Relaxed structures from a DFT study of H2S adsorbed on Ge(100)-(2×1), with one Cl on each dimer atom

They can include metastable forms and reference structures, such as a clean host or a free molecule. Learned potentials proposed many of the starting structures, and made any amorphous part.

A slab (Cl8Ge56H18S), relaxed in r2SCAN+rVV10 with the first 32 atoms held:
83
Lattice="11.3135 0 0 0 11.3135 0 0 0 28" pbc="T T F"
H 3.676 0.848 5.005
H 9.331 0.846 5
H 4.809 1.98 5.005
H 10.467 1.982 5
H 0.846 3.675 5
H 6.505 3.676 5.005
H 1.982 4.811 5
H 7.637 4.809 5.005
H 3.675 6.503 5
H 9.333 6.505 5.005
H 4.811 7.639 5
H 10.465 7.637 5.005
H 0.848 9.333 5.005
H 6.503 9.331 5
H 1.98 10.465 5.005
H 7.639 10.467 5
Ge 2.828 0 5.937
Ge 8.485 0 5.937
Ge 0 2.828 5.937
Ge 5.657 2.828 5.937
Ge 2.828 5.657 5.937
Ge 8.485 5.657 5.937
Ge 0 8.485 5.937
Ge 5.657 8.485 5.937
Ge 1.414 1.414 7.351
Ge 7.071 1.414 7.351
Ge 4.243 4.243 7.351
Ge 9.899 4.243 7.351
Ge 1.414 7.071 7.351
Ge 7.071 7.071 7.351
Ge 4.243 9.899 7.351
Ge 9.899 9.899 7.351
Ge 11.294 0.019 8.757
Ge 2.809 2.848 8.757
Ge 8.504 2.809 8.757
Ge 0.019 5.638 8.757
Ge 5.638 5.676 8.758
Ge 2.848 8.465 8.757
Ge 8.466 8.504 8.758
Ge 5.676 11.294 8.757
Ge 4.243 1.414 10.092
Ge 7.071 4.242 10.093
Ge 9.899 7.071 10.093
Ge 1.414 9.898 10.093
Ge 9.899 1.414 10.242
Ge 1.415 4.243 10.242
Ge 4.243 7.071 10.243
Ge 7.071 9.899 10.243
Ge 5.657 2.828 11.467
Ge 8.484 5.657 11.467
Ge 0 8.485 11.467
Ge 2.83 11.312 11.466
Ge 8.485 0 11.697
Ge 0 2.828 11.694
Ge 2.829 5.657 11.696
Ge 5.657 8.485 11.698
Ge 1.478 1.35 13.004
Ge 7.008 1.477 13.009
Ge 4.306 4.18 13.008
Ge 9.836 4.305 13.007
Ge 7.134 7.008 13.011
Ge 1.351 7.133 13.009
Ge 9.961 9.835 13.008
Ge 4.18 9.962 13.01
Ge 5.134 0.523 14.263
Ge 3.35 2.306 14.258
Ge 7.964 3.35 14.262
Ge 6.179 5.133 14.264
Ge 10.791 6.177 14.262
Ge 9.008 7.962 14.264
Ge 2.305 9.007 14.263
Ge 0.522 10.791 14.258
Cl 5.651 0.008 16.286
Cl 11.308 0.012 16.276
Cl 2.814 2.834 16.276
Cl 8.495 2.827 16.28
Cl 0 5.643 16.28
Cl 5.657 5.651 16.283
Cl 2.821 8.489 16.285
Cl 8.492 8.485 16.284
H 0.033 2.777 17.544
S 11.299 2.838 18.883
H 0.933 1.895 19.003

A slab (Cl8Ge56H18S), relaxed in r2SCAN+rVV10 with the first 32 atoms held:
83
Lattice="11.3135 0 0 0 11.3135 0 0 0 28" pbc="T T F"
H 3.676 0.848 5.005
H 9.331 0.846 5
H 4.809 1.98 5.005
H 10.467 1.982 5
H 0.846 3.675 5
H 6.505 3.676 5.005
H 1.982 4.811 5
H 7.637 4.809 5.005
H 3.675 6.503 5
H 9.333 6.505 5.005
H 4.811 7.639 5
H 10.465 7.637 5.005
H 0.848 9.333 5.005
H 6.503 9.331 5
H 1.98 10.465 5.005
H 7.639 10.467 5
Ge 2.828 0 5.937
Ge 8.485 0 5.937
Ge 0 2.828 5.937
Ge 5.657 2.828 5.937
Ge 2.828 5.657 5.937
Ge 8.485 5.657 5.937
Ge 0 8.485 5.937
Ge 5.657 8.485 5.937
Ge 1.414 1.414 7.351
Ge 7.071 1.414 7.351
Ge 4.243 4.243 7.351
Ge 9.899 4.243 7.351
Ge 1.414 7.071 7.351
Ge 7.071 7.071 7.351
Ge 4.243 9.899 7.351
Ge 9.899 9.899 7.351
Ge 11.294 0.019 8.757
Ge 2.809 2.848 8.757
Ge 8.504 2.809 8.757
Ge 0.019 5.638 8.757
Ge 5.638 5.676 8.757
Ge 2.848 8.466 8.757
Ge 8.466 8.504 8.757
Ge 5.676 11.294 8.757
Ge 4.243 1.415 10.093
Ge 7.072 4.243 10.093
Ge 9.899 7.071 10.093
Ge 1.414 9.899 10.092
Ge 9.899 1.414 10.242
Ge 1.414 4.242 10.242
Ge 4.243 7.071 10.242
Ge 7.071 9.9 10.242
Ge 2.828 0 11.466
Ge 5.658 2.828 11.467
Ge 8.485 5.657 11.468
Ge 11.312 8.486 11.466
Ge 8.485 0 11.697
Ge -0.001 2.828 11.696
Ge 2.829 5.657 11.694
Ge 5.658 8.485 11.696
Ge 1.477 1.35 13.008
Ge 7.008 1.477 13.01
Ge 4.304 4.178 13.007
Ge 9.835 4.305 13.009
Ge 7.134 7.008 13.01
Ge 1.351 7.134 13.004
Ge 9.962 9.836 13.01
Ge 4.18 9.963 13.006
Ge 5.135 0.521 14.262
Ge 3.35 2.305 14.261
Ge 7.962 3.351 14.264
Ge 6.177 5.134 14.26
Ge 10.793 6.179 14.258
Ge 9.009 7.962 14.263
Ge 2.306 9.007 14.256
Ge 0.523 10.791 14.263
Cl 2.828 2.837 16.278
Cl 8.48 2.834 16.285
Cl 0.015 5.65 16.275
Cl 5.648 5.659 16.279
Cl 2.84 8.472 16.273
Cl 8.493 8.478 16.285
Cl 0.008 11.312 16.284
Cl 5.652 11.312 16.282
H 2.855 5.655 17.571
H 1.849 6.709 18.838
S 2.748 5.714 18.907

A slab (Cl8Ge56H18S), relaxed in r2SCAN+rVV10 with the first 32 atoms held:
83
Lattice="11.3135 0 0 0 11.3135 0 0 0 28" pbc="T T F"
H 3.676 0.848 5.005
H 9.331 0.846 5
H 4.809 1.98 5.005
H 10.467 1.982 5
H 0.846 3.675 5
H 6.505 3.676 5.005
H 1.982 4.811 5
H 7.637 4.809 5.005
H 3.675 6.503 5
H 9.333 6.505 5.005
H 4.811 7.639 5
H 10.465 7.637 5.005
H 0.848 9.333 5.005
H 6.503 9.331 5
H 1.98 10.465 5.005
H 7.639 10.467 5
Ge 2.828 0 5.937
Ge 8.485 0 5.937
Ge 0 2.828 5.937
Ge 5.657 2.828 5.937
Ge 2.828 5.657 5.937
Ge 8.485 5.657 5.937
Ge 0 8.485 5.937
Ge 5.657 8.485 5.937
Ge 1.414 1.414 7.351
Ge 7.071 1.414 7.351
Ge 4.243 4.243 7.351
Ge 9.899 4.243 7.351
Ge 1.414 7.071 7.351
Ge 7.071 7.071 7.351
Ge 4.243 9.899 7.351
Ge 9.899 9.899 7.351
Ge 11.293 0.02 8.757
Ge 2.809 2.848 8.757
Ge 8.504 2.809 8.758
Ge 0.019 5.638 8.757
Ge 5.637 5.676 8.757
Ge 2.848 8.466 8.757
Ge 8.465 8.505 8.758
Ge 5.676 11.295 8.758
Ge 4.242 1.415 10.093
Ge 7.07 4.243 10.094
Ge 9.898 7.071 10.093
Ge 1.413 9.9 10.092
Ge 9.899 1.414 10.243
Ge 1.414 4.243 10.242
Ge 4.243 7.071 10.242
Ge 7.071 9.9 10.243
Ge 2.827 0.001 11.466
Ge 5.656 2.829 11.468
Ge 8.484 5.657 11.467
Ge 11.311 8.487 11.466
Ge 8.485 0.001 11.698
Ge -0.001 2.828 11.696
Ge 2.828 5.657 11.695
Ge 5.657 8.486 11.697
Ge 1.476 1.351 13.009
Ge 7.007 1.479 13.011
Ge 4.304 4.18 13.01
Ge 9.835 4.306 13.008
Ge 7.134 7.009 13.01
Ge 1.351 7.136 13.004
Ge 9.962 9.836 13.011
Ge 4.179 9.964 13.007
Ge 5.133 0.522 14.263
Ge 3.349 2.306 14.262
Ge 7.962 3.352 14.265
Ge 6.178 5.136 14.262
Ge 10.792 6.179 14.257
Ge 9.008 7.962 14.266
Ge 2.307 9.007 14.259
Ge 0.523 10.791 14.264
Cl 5.65 -0.001 16.283
Cl 2.817 2.83 16.281
Cl 8.482 2.836 16.285
Cl 0.014 5.641 16.273
Cl 5.656 5.67 16.282
Cl 2.84 8.469 16.274
Cl 8.494 8.477 16.288
Cl 0.006 11.309 16.285
H 3.127 5.38 17.772
H 1.812 6.62 18.44
S 2.721 5.795 18.982
